Relaxed structures: I41md NbAs(001) on Immm LiC(101)

8 cells of NbAs(001) on 6 of LiC(101), with [1-10] along [010]; the film is strained by −1.4% and −1.5% in the plane and +1.6% along its normal. The learned potential PET-MAD placed the film on the substrate, for up to three pairs of terminations. DFT then relaxed up to 6 Å on each side of the interface, with the rest of the substrate held and the rest of the film rigid, and the same atoms of each slab alone.

The interface (32 As, 84 C, 84 Li and 32 Nb atoms), relaxed in r2SCAN+rVV10:
232
Lattice="2.8858 3.8507 0 -15.4145 11.552 0 0 0 44.8" pbc="T T F"
Li -3.536 2.652 7.286
Li 0.476 2.652 7.286
Li -8.674 6.503 7.286
Li -4.662 6.503 7.286
Li -13.812 10.354 7.286
Li -9.8 10.354 7.286
C -1.488 1.899 7.808
C -3.365 4.753 7.81
C 0.647 4.753 7.81
C -6.626 5.75 7.808
C -2.614 5.75 7.808
C -8.504 8.604 7.81
C -4.492 8.604 7.81
C -11.764 9.601 7.808
C -7.752 9.601 7.808
C -13.642 12.455 7.81
C -9.63 12.455 7.81
C -12.89 13.451 7.808
Li -0.165 0.128 8.521
Li -5.303 3.979 8.521
Li -1.291 3.979 8.521
Li -10.441 7.83 8.521
Li -6.429 7.829 8.521
Li -11.567 11.68 8.521
Li -3.135 5.354 10.071
Li 0.877 5.354 10.071
Li -8.273 9.205 10.071
Li -4.261 9.205 10.071
Li -13.411 13.055 10.071
Li -9.399 13.055 10.071
C 0.087 0.717 10.795
C -1.79 3.572 10.796
C 2.222 3.572 10.796
C -5.051 4.568 10.795
C -1.039 4.568 10.795
C -6.928 7.423 10.796
C -2.916 7.423 10.796
C -10.19 8.419 10.795
C -6.178 8.419 10.795
C -12.066 11.273 10.796
C -8.054 11.273 10.796
C -11.316 12.269 10.795
Li -3.701 2.777 11.505
Li 0.311 2.777 11.505
Li -8.84 6.628 11.505
Li -4.828 6.628 11.505
Li -13.978 10.478 11.505
Li -9.966 10.478 11.505
Li -0.411 0.308 13.046
Li -5.549 4.159 13.046
Li -1.537 4.159 13.046
Li -10.687 8.009 13.046
Li -6.675 8.009 13.046
Li -11.813 11.86 13.046
C -0.19 2.367 13.757
C -3.451 3.369 13.757
C 0.561 3.369 13.757
C -5.328 6.217 13.757
C -1.316 6.217 13.757
C -8.589 7.219 13.757
C -4.577 7.219 13.757
C -10.466 10.068 13.757
C -6.454 10.068 13.757
C -13.727 11.07 13.757
C -9.715 11.07 13.757
C -11.592 13.919 13.757
Li -2.104 1.577 14.468
Li -7.242 5.427 14.468
Li -3.23 5.427 14.468
Li -12.38 9.278 14.468
Li -8.368 9.278 14.468
Li -13.506 13.129 14.468
Li -3.95 2.96 16.019
Li 0.062 2.96 16.019
Li -9.088 6.811 16.019
Li -5.076 6.811 16.019
Li -14.226 10.662 16.019
Li -10.214 10.662 16.019
C -1.852 2.17 16.73
C -3.729 5.019 16.73
C 0.283 5.019 16.73
C -6.99 6.021 16.73
C -2.978 6.021 16.73
C -8.867 8.87 16.73
C -4.855 8.87 16.73
C -12.128 9.872 16.73
C -8.117 9.872 16.73
C -14.005 12.72 16.73
C -9.993 12.72 16.73
C -13.255 13.722 16.73
Li -0.505 0.378 17.44
Li -5.643 4.229 17.44
Li -1.631 4.229 17.44
Li -10.781 8.08 17.44
Li -6.769 8.08 17.44
Li -11.907 11.93 17.44
Li -2.351 1.762 18.991
Li -7.489 5.613 18.991
Li -3.477 5.613 18.991
Li -12.628 9.463 18.991
Li -8.616 9.463 18.991
Li -13.754 13.314 18.991
C -0.253 0.972 19.702
C -2.13 3.821 19.702
C 1.882 3.821 19.702
C -5.391 4.823 19.702
C -1.379 4.823 19.702
C -7.268 7.672 19.702
C -3.256 7.672 19.702
C -10.53 8.673 19.702
C -6.518 8.673 19.702
C -12.406 11.522 19.702
C -8.395 11.522 19.702
C -11.656 12.524 19.702
Li -4.044 3.031 20.413
Li -0.032 3.031 20.413
Li -9.182 6.881 20.413
Li -5.17 6.881 20.413
Li -14.32 10.732 20.413
Li -10.309 10.732 20.413
Li -2.038 4.229 21.941
Li -10.89 8.475 21.942
Li 2.119 4.364 21.981
Li -3.137 8.094 21.969
Li -6.962 8.302 21.986
Li -12.027 12.293 21.967
C -3.952 3.363 22.562
C -1.841 6.232 22.555
C -10.598 10.553 22.56
C -9.872 11.572 22.554
C 0.16 3.449 22.73
C -5.044 7.253 22.665
C -6.62 10.443 22.727
C -11.761 14.364 22.656
C -5.838 6.292 22.784
C -13.944 11.542 22.778
C -0.637 2.507 22.955
C -8.832 7.622 22.975
Li 0.203 5.575 23.322
Li -8.661 9.815 23.346
Li -3.831 5.354 23.422
Li -12.481 9.875 23.41
Li -4.776 9.236 23.507
Li -13.604 13.553 23.487
Li -1.841 6.519 24.685
Li -10.158 11.492 24.682
Li -0.157 3.431 25.027
Li -6.681 10.697 24.993
Li -0.743 0.848 25.084
Li -5.433 6.716 25.08
Li -7.321 8.169 25.096
Li -14.248 11.014 25.086
C -4.516 4.629 25.506
C -0.249 5.457 25.494
C -8.648 10.331 25.52
C -11.924 10.698 25.506
C -3.655 5.627 25.63
C -5.236 8.847 25.603
C -12.714 9.644 25.596
C -13.364 14.077 25.574
Li -2.572 3.776 25.943
Li -10.66 8.973 25.896
Li -3.347 7.594 25.956
Li -11.602 12.622 25.978
C 0.957 2.127 26.203
C -8.05 6.177 26.218
C -2.108 1.793 26.265
C -8.6 9.249 26.262
Nb -0.627 2.039 27.721
Nb -4.456 5.086 27.702
Nb -1.121 5.549 27.701
Nb -8.414 7.722 27.679
Nb -12.418 10.497 27.693
Nb -9.044 10.982 27.715
Nb -5.054 8.452 27.825
Nb -12.919 13.989 27.835
As -2.574 3.638 28.687
As -6.39 6.455 28.743
As -3.053 7.003 28.678
As -10.504 9.069 28.681
As -7.049 9.723 28.749
As -10.978 12.465 28.673
As 0.71 4.034 28.753
As -14.261 11.97 28.751
Nb -4.286 3.286 30.676
Nb -0.956 3.738 30.699
Nb 2.38 4.193 30.735
Nb -8.185 6.134 30.695
Nb -4.772 6.663 30.71
Nb -8.741 9.45 30.679
Nb -12.586 12.344 30.715
Nb -9.234 12.793 30.679
As -2.412 1.817 31.704
As 0.941 2.264 31.707
As -6.215 4.716 31.7
As -2.858 5.2 31.692
As -6.758 8.062 31.699
As -10.672 10.886 31.689
As -7.28 11.386 31.696
As -11.125 14.269 31.702
Nb -2.665 3.475 33.676
Nb 0.705 3.956 33.676
Nb -6.518 6.363 33.676
Nb -3.148 6.844 33.676
Nb -10.372 9.251 33.676
Nb -7.002 9.732 33.676
Nb -14.225 12.139 33.676
Nb -10.856 12.62 33.676
As -0.738 2.029 34.675
As -4.591 4.917 34.675
As -1.222 5.398 34.675
As -8.445 7.805 34.675
As -5.075 8.286 34.675
As -12.299 10.693 34.675
As -8.929 11.174 34.675
As -12.783 14.062 34.675
Nb 0.951 2.27 36.675
Nb -2.903 5.158 36.675
Nb 0.467 5.64 36.675
Nb -6.757 8.046 36.675
Nb -3.387 8.528 36.675
Nb -10.61 10.934 36.675
Nb -7.241 11.416 36.675
Nb -11.094 14.304 36.675
As -0.98 3.713 37.635
As 2.39 4.195 37.635
As -4.833 6.601 37.635
As -1.463 7.083 37.635
As -8.687 9.489 37.635
As -5.317 9.971 37.635
As -12.54 12.377 37.635
As -9.171 12.859 37.635

The strained slab of I41md NbAs(001) alone (32 As and 32 Nb atoms), relaxed in r2SCAN+rVV10:
64
Lattice="2.8858 3.8507 0 -15.4145 11.552 0 0 0 23.04" pbc="T T F"
Nb -0.577 2.055 6.582
Nb -4.431 4.944 6.582
Nb -1.281 5.325 6.582
Nb -8.284 7.832 6.582
Nb -5.134 8.212 6.581
Nb -12.138 10.719 6.582
Nb -8.988 11.1 6.583
Nb -12.842 13.99 6.583
As -2.623 3.359 7.433
As 0.764 4.024 7.433
As -6.476 6.246 7.434
As -3.088 6.91 7.434
As -10.33 9.134 7.434
As -6.942 9.799 7.433
As -14.183 12.023 7.433
As -10.796 12.687 7.433
Nb -0.929 3.689 9.415
Nb 2.441 4.17 9.418
Nb -4.783 6.577 9.416
Nb -1.412 7.058 9.419
Nb -8.636 9.465 9.416
Nb -5.266 9.946 9.418
Nb -12.49 12.353 9.416
Nb -9.12 12.834 9.418
As 0.999 2.245 10.414
As -2.855 5.133 10.415
As 0.515 5.614 10.425
As -6.709 8.021 10.415
As -3.339 8.502 10.425
As -10.563 10.909 10.415
As -7.192 11.39 10.425
As -11.046 14.278 10.425
Nb -2.614 3.448 12.389
Nb 0.756 3.93 12.389
Nb -6.468 6.336 12.389
Nb -3.098 6.818 12.389
Nb -10.321 9.224 12.389
Nb -6.952 9.706 12.389
Nb -14.175 12.112 12.389
Nb -10.805 12.594 12.389
As -0.687 2.002 13.388
As -4.541 4.89 13.388
As -1.171 5.372 13.388
As -8.395 7.778 13.388
As -5.025 8.259 13.388
As -12.248 10.666 13.388
As -8.879 11.148 13.388
As -12.732 14.036 13.388
Nb 1.001 2.244 15.389
Nb -2.853 5.132 15.389
Nb 0.517 5.613 15.389
Nb -6.706 8.02 15.389
Nb -3.336 8.501 15.389
Nb -10.56 10.908 15.389
Nb -7.19 11.389 15.389
Nb -11.044 14.277 15.389
As -0.929 3.687 16.349
As 2.441 4.168 16.349
As -4.783 6.575 16.349
As -1.413 7.056 16.349
As -8.636 9.463 16.349
As -5.266 9.944 16.349
As -12.49 12.351 16.349
As -9.12 12.832 16.349
